Relaxed structures from a DFT study of a Si vacancy near the interface of SiO2 on Si0.75Ge0.25(001) strained to Si

They can include metastable forms and reference structures, such as a clean host or a free molecule. Learned potentials proposed many of the starting structures, and made any amorphous part.

A periodic cell (Ge20H6O69Si112, charge +1, net moment 1 μB), relaxed in r2SCAN:
207
Lattice="10.8886 0 0 0 10.8886 0 0.5327 0.1803 30.2467" pbc="T T T"
O 2.871 8.142 0.069
O 8.291 2.699 0.224
Si 1.106 1.056 0.451
Si 3.964 9.295 0.535
Si 4.37 4.142 0.627
Si 7.207 1.574 0.74
Si 7.408 7.329 0.676
Si 8.916 9.194 0.742
Si 9.433 3.739 0.808
Si 1.71 7.207 0.751
Si 2.745 10.855 1.803
Si 2.793 5.414 1.868
Si 8.282 5.485 1.907
O 0.982 8.182 1.896
Si 5.571 8.178 1.901
Si 0.061 2.49 2.034
Si 5.62 2.739 2.028
Si 8.233 10.882 2.16
Si 1.555 9.273 3.085
Si 4.116 1.345 3.224
Si 1.462 3.998 3.236
Si 4.248 6.707 3.251
Si 6.989 4.074 3.367
Si 9.512 6.743 3.412
Si 6.804 9.509 3.403
Si 9.671 1.242 3.491
Si 2.824 2.695 4.65
Si 2.901 8.095 4.619
Ge 0.136 10.577 4.632
Si 8.332 2.703 4.745
Ge 0.101 5.373 4.67
Ge 5.543 5.361 4.728
Si 8.218 8.16 4.732
Ge 5.431 10.888 4.724
Ge 1.483 1.24 6.017
Ge 6.904 1.359 6.109
Si 4.159 3.999 6.109
Si 9.651 4.018 6.148
Ge 1.521 6.767 6.068
Si 9.607 9.419 6.146
Si 4.137 9.456 6.111
Ge 6.907 6.759 6.154
Si 11.007 2.622 7.465
Si 5.535 2.703 7.507
Si 2.847 5.38 7.493
Si 8.301 5.377 7.509
Si 5.515 8.146 7.509
Si 10.997 8.091 7.488
Si 2.821 10.819 7.491
Si 8.278 10.839 7.488
Si 4.171 1.328 8.832
Si 1.498 3.983 8.831
Si 9.615 1.324 8.869
Si 6.93 4.032 8.871
Si 9.649 6.743 8.859
Si 4.172 6.775 8.877
Si 1.46 9.462 8.853
Si 6.91 9.486 8.856
Si 2.875 2.691 10.237
Ge 11.001 5.336 10.23
Si 8.29 8.121 10.195
Si 2.832 8.154 10.25
Ge 5.516 10.863 10.236
Si 8.288 2.701 10.262
Ge 5.558 5.399 10.261
Ge 10.977 10.818 10.258
Ge 1.498 6.743 11.646
Si 9.584 9.437 11.625
Ge 1.519 1.331 11.65
Ge 6.879 1.375 11.678
Si 4.204 4.03 11.668
Si 9.642 4.022 11.679
Ge 6.962 6.796 11.672
Si 4.154 9.524 11.657
Si 11.03 2.686 13.027
Si 2.906 5.402 13.049
Si 10.931 8.07 12.989
Si 5.548 8.205 12.983
Si 8.216 10.791 12.971
Si 5.529 2.752 13.139
Si 8.326 5.401 13.074
Si 2.85 10.87 13.111
Si 9.597 1.261 14.237
Si 1.414 9.403 14.307
Si 1.544 4.034 14.389
Si 4.259 6.86 14.364
Si 6.869 9.502 14.42
Si 4.175 1.392 14.54
Si 6.964 4.113 14.49
Si 9.634 6.775 14.483
Si 10.889 10.729 15.583
Si 8.367 2.631 15.687
Si 2.807 8.141 15.703
Ge 11.087 5.396 15.803
Ge 5.767 5.728 15.842
Si 8.263 8.197 15.797
Si 3.022 2.958 15.922
Ge 5.574 10.902 15.899
O 1.052 0.863 16.315
Si 10.068 3.603 16.965
Si 4.202 4.585 17.077
Si 1.806 6.562 17.126
Si 3.959 9.6 17.104
Si 9.408 9.739 17.09
Si 7.292 1.156 17.155
Si 0.807 1.999 17.446
O 2.316 2.614 17.419
Ge 6.934 7.179 17.511
O 3.017 5.584 17.643
O 8.362 10.893 17.64
H 3.016 10.532 17.782
O 5.015 3.962 18.342
H 9.625 3.986 18.317
O 1.1 7.206 18.445
O 9.992 8.962 18.412
O 6.806 2.01 18.459
Si 5.357 8.592 18.641
O 0.339 1.254 18.801
Si 6.32 3.412 19.115
O 7.548 4.482 19.143
O 9.593 6.428 19.215
Si 10.636 7.683 19.186
Si 8.013 6.03 19.397
O 5.956 9.892 19.475
O 4.793 7.563 19.799
Si 10.95 1.284 20.39
O 5.85 3.155 20.624
O 9.358 1.228 20.746
O 11.046 8.178 20.672
O 0.701 2.648 20.946
O 4.664 0.839 21.024
O 7.747 6.324 20.987
Si 5.666 10.463 20.975
O 0.722 10.815 20.999
O 3.275 3.037 21.309
Si 4.595 7.721 21.406
Si 4.731 2.388 21.497
Si 10.949 9.477 21.637
O 7.063 10.958 21.605
O 1.58 5.029 21.732
O 3.07 7.31 21.753
O 4.959 9.254 21.802
Si 8.623 0.313 21.877
Si 1.793 3.404 21.859
O 9.371 9.764 21.905
O 5.556 6.743 22.252
Si 7.039 6.141 22.438
Si 2.369 6.135 22.615
O 6.982 4.591 22.918
O 5.252 2.538 23.027
O 0.804 9.202 23.039
O 8.803 1.042 23.308
O 1.533 2.868 23.362
O 3.521 5.277 23.368
O 7.771 6.978 23.622
O 1.473 6.798 23.786
Si 6.218 3.523 23.876
H 1.944 3.317 24.107
Si 0.712 8.146 24.253
O 10.081 7.744 24.53
O 7.249 2.614 24.728
Si 8.164 1.28 24.765
Si 3.955 5.191 24.909
O 5.325 4.348 24.954
Si 8.634 7.239 24.961
O 7.275 10.851 25.148
O 4.156 6.663 25.529
O 2.72 4.414 25.629
O 1.308 8.795 25.604
O 9.375 1.523 25.827
O 8.764 5.852 25.811
O 8.002 8.398 25.915
O 5.489 8.914 25.976
Si 6.952 9.609 26.137
H 2.897 10.697 26.116
O 0.741 2.918 26.517
Si 4.592 7.737 26.653
Si 2.203 9.556 26.719
Si 2.039 3.779 26.943
Si 10.175 2.336 26.97
O 9.316 3.667 27.344
Si 8.985 5.258 27.298
O 3.282 8.458 27.276
O 3.115 2.753 27.574
O 7.007 10.255 27.633
O 5.34 4.197 27.686
O 5.41 6.897 27.79
O 5.343 1.486 27.976
O 1.719 4.998 27.978
O 10.193 6.112 28.015
O 1.291 10.122 27.957
O 7.617 5.461 28.128
O 10.432 1.274 28.198
Si 4.569 2.881 28.249
Si 6.029 5.511 28.358
Si 6.16 0.264 28.671
Si 0.575 5.659 28.922
Si 11.264 10.987 28.984
O 5.138 10.161 29.446
H 7.694 7.359 29.475
O 7.211 0.939 29.688
O 10.226 9.864 29.65
H 2.326 2.205 29.827
O 4.367 3.164 29.836
O 1.177 6.875 29.842
O 10.918 4.46 29.854
O 5.752 5.413 29.967

A periodic cell (Ge20H6O69Si112), relaxed in r2SCAN:
207
Lattice="10.8886 0 0 0 10.8886 0 0.5327 0.1803 30.2467" pbc="T T T"
O 8.409 2.621 0.309
Si 9.034 9.023 0.518
Si 1.237 1.228 0.655
Si 7.263 1.54 0.743
Si 4.348 4.131 0.719
Si 7.366 7.299 0.667
Si 9.478 3.724 0.878
Si 4.342 9.648 0.895
Si 10.796 7.668 1.23
Si 2.718 5.417 1.787
O 1.204 8.513 1.793
Si 8.259 5.44 1.922
Si 2.857 0.134 1.994
Si 5.705 2.733 2.033
Si 5.597 8.043 2.012
Si 8.295 10.722 1.994
Si 0.116 2.57 2.192
Si 4.169 6.592 3.244
Si 9.754 6.689 3.187
Si 1.676 9.368 3.155
Si 1.63 3.986 3.309
Si 9.652 1.153 3.419
Si 4.306 1.399 3.365
Si 7.027 4.054 3.387
Si 6.913 9.464 3.396
Si 2.946 8.05 4.634
Si 8.391 8.066 4.615
Ge 0.182 10.61 4.644
Si 8.372 2.642 4.722
Ge 0.176 5.316 4.654
Ge 5.579 5.357 4.731
Si 2.912 2.672 4.75
Ge 5.558 10.818 4.772
Ge 1.547 1.209 6.059
Ge 6.983 1.331 6.144
Si 9.719 3.969 6.109
Ge 1.546 6.735 6.073
Ge 7.026 6.743 6.091
Si 4.206 9.401 6.116
Si 9.671 9.375 6.11
Si 4.244 3.998 6.161
Si 0.176 2.601 7.47
Si 5.598 2.668 7.534
Si 8.363 5.327 7.477
Si 2.895 5.368 7.507
Si 0.154 8.064 7.489
Si 5.613 8.098 7.482
Si 2.881 10.76 7.499
Si 8.353 10.79 7.484
Si 4.218 1.289 8.835
Si 1.549 3.96 8.837
Si 9.694 6.701 8.845
Si 6.97 9.451 8.85
Si 9.682 1.285 8.866
Si 6.999 4.003 8.872
Si 4.245 6.751 8.868
Si 1.515 9.416 8.861
Si 2.92 2.656 10.236
Ge 11.047 5.308 10.23
Si 8.337 8.078 10.187
Ge 5.568 10.824 10.232
Si 8.346 2.662 10.258
Ge 5.611 5.361 10.256
Si 2.892 8.115 10.25
Ge 11.035 10.782 10.259
Ge 1.548 6.708 11.645
Si 9.631 9.4 11.614
Ge 1.564 1.299 11.653
Ge 6.925 1.341 11.671
Si 4.251 3.996 11.661
Si 9.689 3.99 11.677
Ge 7.005 6.763 11.671
Si 4.201 9.493 11.656
Si 11.072 2.652 13.027
Si 2.949 5.362 13.046
Si 10.972 8.036 12.982
Si 5.586 8.168 12.982
Si 8.257 10.751 12.961
Si 5.57 2.717 13.133
Si 8.366 5.366 13.071
Si 2.893 10.838 13.111
Si 9.631 1.227 14.228
Si 1.447 9.372 14.3
Si 1.583 4 14.389
Si 4.291 6.826 14.363
Si 6.905 9.469 14.414
Si 4.213 1.364 14.538
Si 6.999 4.081 14.484
Si 9.669 6.746 14.478
Si 10.918 10.697 15.573
Si 8.398 2.596 15.678
Si 2.83 8.104 15.697
Ge 11.121 5.367 15.795
Ge 5.795 5.691 15.841
Si 8.287 8.159 15.798
Si 3.055 2.924 15.926
Ge 5.61 10.871 15.891
O 1.079 0.833 16.307
Si 10.093 3.58 16.953
Si 7.323 1.125 17.149
Si 4.23 4.554 17.079
Si 1.83 6.528 17.129
Si 3.98 9.575 17.081
Si 9.433 9.707 17.078
Si 0.828 1.975 17.43
O 2.341 2.579 17.423
Ge 6.947 7.147 17.516
O 3.045 5.554 17.647
O 8.392 10.862 17.64
H 3.041 10.51 17.762
H 9.646 3.959 18.306
O 5.039 3.936 18.352
O 10.014 8.926 18.401
O 6.836 1.983 18.454
O 1.113 7.16 18.451
Si 5.351 8.557 18.628
O 0.336 1.227 18.776
Si 6.341 3.376 19.121
O 7.564 4.451 19.176
O 9.597 6.395 19.229
Si 10.644 7.646 19.18
Si 8.015 6.006 19.413
O 5.942 9.855 19.471
O 4.753 7.54 19.782
Si 10.934 1.256 20.36
O 5.861 3.096 20.624
O 9.34 1.201 20.709
O 11.036 8.151 20.667
O 0.684 2.612 20.931
O 4.648 0.8 21.035
O 7.738 6.317 21.001
Si 5.649 10.424 20.968
O 0.71 10.79 20.966
O 3.265 2.992 21.266
Si 4.556 7.689 21.39
Si 4.72 2.354 21.49
Si 10.934 9.461 21.615
O 7.047 10.921 21.587
O 1.593 4.985 21.653
O 3.03 7.292 21.749
Si 1.791 3.368 21.825
O 4.94 9.216 21.796
Si 8.602 0.302 21.852
O 9.362 9.759 21.895
O 5.508 6.694 22.222
Si 7.002 6.132 22.442
Si 2.312 6.102 22.577
O 6.945 4.584 22.922
O 5.199 2.543 23.027
O 0.797 9.194 23.011
O 8.752 1.067 23.264
O 1.536 2.858 23.338
O 3.436 5.283 23.406
O 7.689 6.989 23.637
O 1.294 6.718 23.663
Si 6.156 3.535 23.883
H 1.905 3.327 24.09
Si 0.642 8.099 24.184
O 9.989 7.822 24.484
Si 8.134 1.307 24.732
O 7.186 2.618 24.723
O 5.264 4.372 24.949
Si 3.901 5.236 24.945
Si 8.571 7.272 24.966
O 7.268 10.866 25.132
O 4.129 6.726 25.515
O 1.343 8.636 25.519
O 9.376 1.603 25.735
O 2.679 4.517 25.729
O 8.755 5.895 25.81
O 7.936 8.423 25.929
O 5.437 8.949 26
H 2.751 10.681 26.031
Si 6.898 9.649 26.143
O 0.638 3.124 26.551
Si 2.098 9.518 26.641
Si 4.528 7.777 26.679
Si 10.102 2.424 26.929
Si 1.939 3.95 27.048
O 9.152 3.68 27.322
Si 8.87 5.279 27.307
O 3.224 8.524 27.297
O 6.917 10.337 27.616
O 2.952 2.873 27.709
O 5.19 4.23 27.713
O 5.274 6.925 27.846
O 1.042 10.037 27.755
O 5.175 1.497 27.978
O 1.616 5.209 28.048
O 7.464 5.494 28.043
O 10.378 1.319 28.089
O 10.03 6.101 28.11
Si 4.446 2.917 28.319
Si 5.904 5.528 28.396
Si 6.164 0.404 28.666
Si 10.941 10.837 28.755
Si 11.303 5.705 29.05
O 9.74 9.846 29.23
O 7.242 1.187 29.548
H 7.474 7.263 29.521
O 5.317 10.305 29.668
O 10.9 4.358 29.837
H 2.325 2.252 29.853
O 4.376 3.128 29.917
O 5.713 5.385 30.001
O 0.836 0.29 30.136
O 0.756 6.895 30.122

A periodic cell (Ge20H6O69Si112, charge -1, net moment 1 μB), relaxed in r2SCAN:
207
Lattice="10.8886 0 0 0 10.8886 0 0.5327 0.1803 30.2467" pbc="T T T"
O 2.602 8.168 0.017
O 8.366 2.71 0.258
Si 1.302 7.148 0.264
O 10.834 8.068 0.525
Si 9.352 8.862 0.541
Si 3.799 9.217 0.574
Si 4.338 4.197 0.659
Si 7.52 7.283 0.748
Si 1.291 1.136 0.752
Si 7.323 1.52 0.774
Si 9.494 3.776 0.867
Si 2.639 5.537 1.809
Si 5.578 8.152 1.843
Si 5.671 2.747 2.038
Si 8.485 10.707 1.998
Si 8.442 5.535 2.056
Si 2.694 10.689 2.066
Si 0.097 2.564 2.168
Si 4.174 6.774 3.218
Si 4.166 1.316 3.254
Si 1.496 4.071 3.313
Si 1.28 9.22 3.347
Si 6.901 9.513 3.299
Si 7.025 4.122 3.376
Si 9.861 6.961 3.376
Si 9.657 1.211 3.495
Si 2.88 2.715 4.666
Si 8.33 2.702 4.745
Ge 5.522 5.412 4.691
Si 2.87 8.139 4.672
Si 8.302 8.155 4.681
Ge 5.535 10.869 4.7
Ge 0.13 5.413 4.753
Ge 0.146 10.72 4.814
Ge 1.517 1.344 6.108
Ge 6.935 1.36 6.132
Si 4.196 4.035 6.119
Ge 1.565 6.773 6.144
Ge 6.934 6.812 6.106
Si 4.186 9.474 6.104
Si 9.668 4.027 6.151
Si 9.589 9.451 6.184
Si 0.132 2.686 7.525
Si 5.559 2.719 7.511
Si 2.885 5.388 7.541
Si 8.298 5.398 7.485
Si 11.007 8.118 7.505
Si 5.551 8.164 7.509
Si 2.865 10.847 7.494
Si 8.285 10.856 7.538
Si 4.191 1.354 8.847
Si 9.639 1.346 8.896
Si 1.515 4.021 8.881
Si 6.952 4.053 8.872
Si 4.211 6.799 8.893
Si 9.65 6.76 8.855
Si 1.486 9.487 8.853
Si 6.916 9.501 8.886
Ge 11.004 5.373 10.248
Si 8.303 8.133 10.206
Si 2.888 2.704 10.259
Si 8.303 2.724 10.274
Ge 5.581 5.411 10.273
Si 2.85 8.174 10.253
Ge 11.003 10.833 10.269
Ge 5.523 10.883 10.255
Si 9.602 9.451 11.628
Ge 1.534 1.343 11.668
Ge 6.891 1.394 11.687
Si 4.22 4.046 11.678
Si 9.656 4.043 11.691
Ge 1.51 6.77 11.655
Ge 6.979 6.808 11.684
Si 4.161 9.544 11.668
Si 11.041 2.699 13.035
Si 10.94 8.088 12.997
Si 5.556 8.218 12.985
Si 8.228 10.803 12.972
Si 5.536 2.764 13.15
Si 2.913 5.415 13.053
Si 8.337 5.414 13.088
Si 2.858 10.882 13.128
Si 9.606 1.272 14.24
Si 1.417 9.416 14.314
Si 1.555 4.045 14.396
Si 4.265 6.873 14.364
Si 6.877 9.514 14.419
Si 6.973 4.122 14.494
Si 9.645 6.79 14.489
Si 4.181 1.405 14.554
Si 10.893 10.741 15.582
Si 8.37 2.638 15.688
Si 2.806 8.147 15.702
Ge 11.094 5.407 15.805
Ge 5.769 5.732 15.84
Si 8.267 8.207 15.8
Si 3.024 2.966 15.937
Ge 5.581 10.909 15.903
O 1.061 0.874 16.316
Si 10.067 3.62 16.963
Si 4.207 4.595 17.079
Si 1.812 6.565 17.123
Si 3.959 9.603 17.096
Si 9.41 9.749 17.086
Si 7.299 1.161 17.153
Si 0.799 2.014 17.436
O 2.31 2.624 17.439
Ge 6.936 7.179 17.508
O 3.025 5.596 17.656
O 8.367 10.901 17.654
H 3.027 10.529 17.799
H 9.631 3.989 18.323
O 5.019 3.976 18.351
O 1.099 7.205 18.444
O 9.992 8.966 18.411
O 6.815 2.019 18.46
Si 5.347 8.575 18.622
O 11.186 1.252 18.774
Si 6.322 3.416 19.115
O 7.545 4.488 19.177
O 9.587 6.427 19.219
Si 10.63 7.68 19.171
Si 8.002 6.044 19.406
O 5.938 9.877 19.464
O 4.782 7.55 19.787
Si 10.91 1.281 20.359
O 5.84 3.133 20.617
O 9.322 1.226 20.735
O 11.041 8.169 20.66
O 0.662 2.645 20.912
O 4.636 0.823 21.012
O 7.743 6.353 20.998
Si 5.636 10.447 20.956
O 0.693 10.817 20.963
O 3.245 3.008 21.245
Si 4.573 7.708 21.391
Si 4.702 2.377 21.471
O 1.581 5.014 21.628
Si 10.928 9.477 21.604
O 7.031 10.939 21.584
O 3.043 7.31 21.729
Si 1.773 3.396 21.803
O 4.929 9.243 21.789
Si 8.588 0.296 21.857
O 9.348 9.754 21.864
O 5.532 6.733 22.244
Si 7.022 6.146 22.444
Si 2.32 6.12 22.552
O 6.965 4.582 22.88
O 5.189 2.557 23.006
O 0.795 9.214 22.998
O 8.737 1.002 23.294
O 1.514 2.886 23.312
O 3.461 5.287 23.342
O 1.323 6.741 23.653
O 7.726 6.966 23.653
Si 6.178 3.533 23.845
H 1.925 3.32 24.066
Si 0.666 8.121 24.178
O 10.014 7.84 24.486
O 7.187 2.602 24.686
Si 8.11 1.275 24.754
O 5.307 4.393 24.904
Si 3.908 5.189 24.885
Si 8.606 7.271 24.983
O 7.235 10.863 25.207
O 4.07 6.658 25.516
O 1.38 8.676 25.495
O 2.708 4.345 25.575
O 9.354 1.583 25.736
O 8.821 5.901 25.826
O 7.958 8.417 25.937
O 5.444 8.89 25.938
H 2.85 10.655 26.069
Si 6.886 9.61 26.189
O 0.75 2.865 26.463
Si 4.553 7.72 26.642
Si 2.156 9.502 26.651
Si 10.158 2.35 26.909
Si 2.041 3.725 26.915
O 9.346 3.698 27.303
Si 9.025 5.292 27.322
O 3.248 8.45 27.272
O 3.126 2.726 27.561
O 5.343 4.191 27.671
O 5.393 6.878 27.748
O 6.87 10.211 27.692
O 1.1 10.025 27.757
O 1.724 4.954 27.916
O 5.331 1.488 28.026
O 10.241 6.119 28.041
O 10.342 1.242 28.077
O 7.615 5.463 28.087
Si 4.566 2.889 28.276
Si 6.029 5.506 28.357
Si 6.088 0.251 28.773
Si 10.975 10.799 28.766
Si 0.685 5.704 28.939
O 9.838 9.754 29.278
O 4.996 10.212 29.538
H 7.755 7.201 29.571
O 7.186 0.929 29.735
O 4.359 3.222 29.842
O 10.991 4.532 29.911
H 2.499 2.147 30
O 5.729 5.437 29.952
O 0.841 0.33 30.12

A periodic cell (Ge20H6O69Si112, charge -2), relaxed in r2SCAN:
207
Lattice="10.8886 0 0 0 10.8886 0 0.5327 0.1803 30.2467" pbc="T T T"
Si 10.129 8.09 0.084
O 8.318 2.713 0.265
O 2.681 8.436 0.486
Si 7.814 7.311 0.694
Si 4.004 9.405 0.708
Si 1.38 1.291 0.771
Si 7.28 1.542 0.808
Si 9.463 3.769 0.806
Si 4.297 4.331 0.752
Si 1.307 7.956 1.458
Si 5.827 8.25 1.847
Si 8.536 10.812 1.947
Si 8.505 5.519 2.05
Si 2.666 5.709 1.958
Si 2.975 0.133 2.068
Si 5.715 2.878 2.059
Si 0.115 2.649 2.162
Si 4.368 6.85 3.229
Si 10.003 6.943 3.226
Si 1.644 9.484 3.276
Si 7.068 9.612 3.32
Si 4.332 1.503 3.38
Si 1.558 4.124 3.352
Si 7.111 4.169 3.411
Si 9.634 1.31 3.46
Si 8.459 8.165 4.606
Si 2.943 2.804 4.736
Ge 5.639 5.476 4.732
Si 3.052 8.224 4.673
Ge 0.188 10.786 4.703
Ge 5.654 10.911 4.732
Si 8.42 2.78 4.803
Ge 0.168 5.459 4.756
Ge 1.577 1.358 6.089
Ge 1.653 6.841 6.087
Ge 7.069 6.885 6.101
Si 9.706 9.473 6.131
Ge 7.03 1.415 6.163
Si 4.283 4.116 6.155
Si 9.75 4.094 6.203
Si 4.296 9.55 6.152
Si 0.21 2.709 7.53
Si 5.635 2.765 7.531
Si 2.958 5.47 7.54
Si 8.38 5.46 7.52
Si 0.222 8.167 7.488
Si 5.657 8.205 7.518
Si 2.929 10.893 7.513
Si 8.396 10.881 7.517
Si 4.262 1.4 8.859
Si 9.722 1.369 8.903
Si 1.599 4.064 8.87
Si 7.028 4.097 8.889
Si 9.744 6.816 8.862
Si 4.295 6.851 8.901
Si 1.565 9.521 8.869
Si 7.018 9.542 8.886
Ge 0.189 5.399 10.247
Si 8.384 8.17 10.219
Si 2.958 2.747 10.267
Si 8.374 2.746 10.277
Ge 5.644 5.441 10.284
Si 2.925 8.206 10.268
Ge 0.184 10.854 10.287
Ge 5.602 10.912 10.251
Ge 1.603 1.372 11.671
Ge 6.962 1.415 11.695
Si 4.288 4.075 11.694
Si 9.726 4.065 11.692
Ge 1.578 6.789 11.663
Ge 7.05 6.832 11.688
Si 9.672 9.475 11.652
Si 4.237 9.573 11.673
Si 11.099 2.712 13.041
Si 10.994 8.091 13.013
Si 5.617 8.23 12.99
Si 8.292 10.822 12.991
Si 2.967 5.427 13.069
Si 8.398 5.424 13.093
Si 2.92 10.901 13.13
Si 5.6 2.779 13.158
Si 9.67 1.287 14.263
Si 1.47 9.43 14.313
Si 1.606 4.048 14.409
Si 4.316 6.887 14.369
Si 6.938 9.518 14.424
Si 7.039 4.127 14.505
Si 9.696 6.786 14.512
Si 4.24 1.418 14.555
Si 10.94 10.732 15.6
Si 8.428 2.64 15.718
Si 2.84 8.149 15.703
Ge 11.135 5.385 15.831
Ge 5.808 5.723 15.837
Si 8.296 8.191 15.822
Si 3.065 2.957 15.945
Ge 5.635 10.911 15.894
O 1.106 0.835 16.374
Si 10.13 3.588 17.015
Si 4.242 4.589 17.073
Si 1.849 6.561 17.131
Si 3.995 9.62 17.069
Si 9.448 9.726 17.098
Si 7.344 1.145 17.156
Si 0.867 1.976 17.496
O 2.37 2.603 17.455
Ge 6.941 7.159 17.521
O 3.069 5.596 17.657
O 8.415 10.889 17.666
H 3.079 10.546 17.791
O 5.045 3.961 18.348
H 9.692 3.968 18.372
O 10.03 8.944 18.428
O 6.83 1.984 18.465
O 1.127 7.179 18.461
Si 5.321 8.548 18.602
O 0.429 1.204 18.856
Si 6.332 3.378 19.117
O 7.562 4.444 19.18
O 9.595 6.393 19.198
Si 10.647 7.64 19.178
Si 8.011 6.005 19.396
O 5.931 9.817 19.477
O 4.637 7.551 19.728
Si 10.936 1.188 20.421
O 5.828 3.077 20.609
O 9.322 1.126 20.676
O 11.032 8.087 20.685
O 4.607 0.762 21.016
O 0.651 2.536 21.049
O 7.748 6.306 20.986
Si 5.604 10.381 20.963
O 0.663 10.713 21.07
O 3.246 2.948 21.293
Si 4.488 7.646 21.342
Si 4.708 2.314 21.483
O 6.991 10.906 21.58
O 1.563 4.919 21.728
Si 10.852 9.366 21.657
Si 8.561 0.224 21.804
O 2.98 7.236 21.761
O 4.894 9.163 21.78
O 9.259 9.65 21.8
Si 1.783 3.304 21.901
O 5.451 6.6 22.089
Si 6.952 6.109 22.395
Si 2.315 6.038 22.63
O 6.94 4.564 22.902
O 5.238 2.477 23.004
O 0.578 9.058 23.107
O 8.77 0.945 23.222
O 1.583 2.782 23.413
O 3.47 5.214 23.409
O 7.547 7.053 23.568
O 1.34 6.655 23.747
Si 6.204 3.467 23.861
H 1.974 3.242 24.165
Si 0.516 7.939 24.277
O 9.912 7.438 24.545
Si 8.152 1.181 24.695
O 7.267 2.542 24.65
O 5.292 4.25 24.945
Si 3.911 5.087 24.959
Si 8.393 7.139 24.956
O 7.235 10.781 25.091
O 4.119 6.569 25.547
O 2.687 4.269 25.649
O 1.123 8.55 25.624
H 2.863 10.379 25.586
O 9.426 1.361 25.672
O 8.255 5.67 25.651
O 7.915 8.362 25.926
O 5.424 8.875 25.896
Si 6.862 9.598 26.15
Si 2.151 9.467 26.491
O 0.598 2.927 26.572
Si 4.544 7.71 26.624
Si 10.057 2.203 26.912
Si 1.919 3.768 27.001
O 8.978 3.405 27.128
Si 8.658 4.998 27.087
O 3.215 8.437 27.181
O 9.983 5.796 27.513
O 1.358 10.346 27.572
O 6.828 10.329 27.599
O 5.064 4.302 27.712
O 2.943 2.778 27.76
O 5.397 6.956 27.773
O 1.575 5.089 27.876
O 10.285 1.128 28.108
O 5.23 1.575 28.068
O 7.441 5.274 28.092
Si 4.43 2.951 28.385
Si 5.887 5.538 28.399
Si 11.124 5.623 28.65
Si 6.065 0.332 28.747
Si 11.208 10.807 28.739
O 10.396 9.495 29.22
O 11.279 7.041 29.356
O 5.041 10.223 29.507
H 7.905 7.139 29.563
O 7.15 1 29.721
O 10.728 4.442 29.665
O 1.107 0.443 30.025
O 4.383 3.293 29.958
O 5.649 5.552 29.993
H 2.457 2.473 30.112
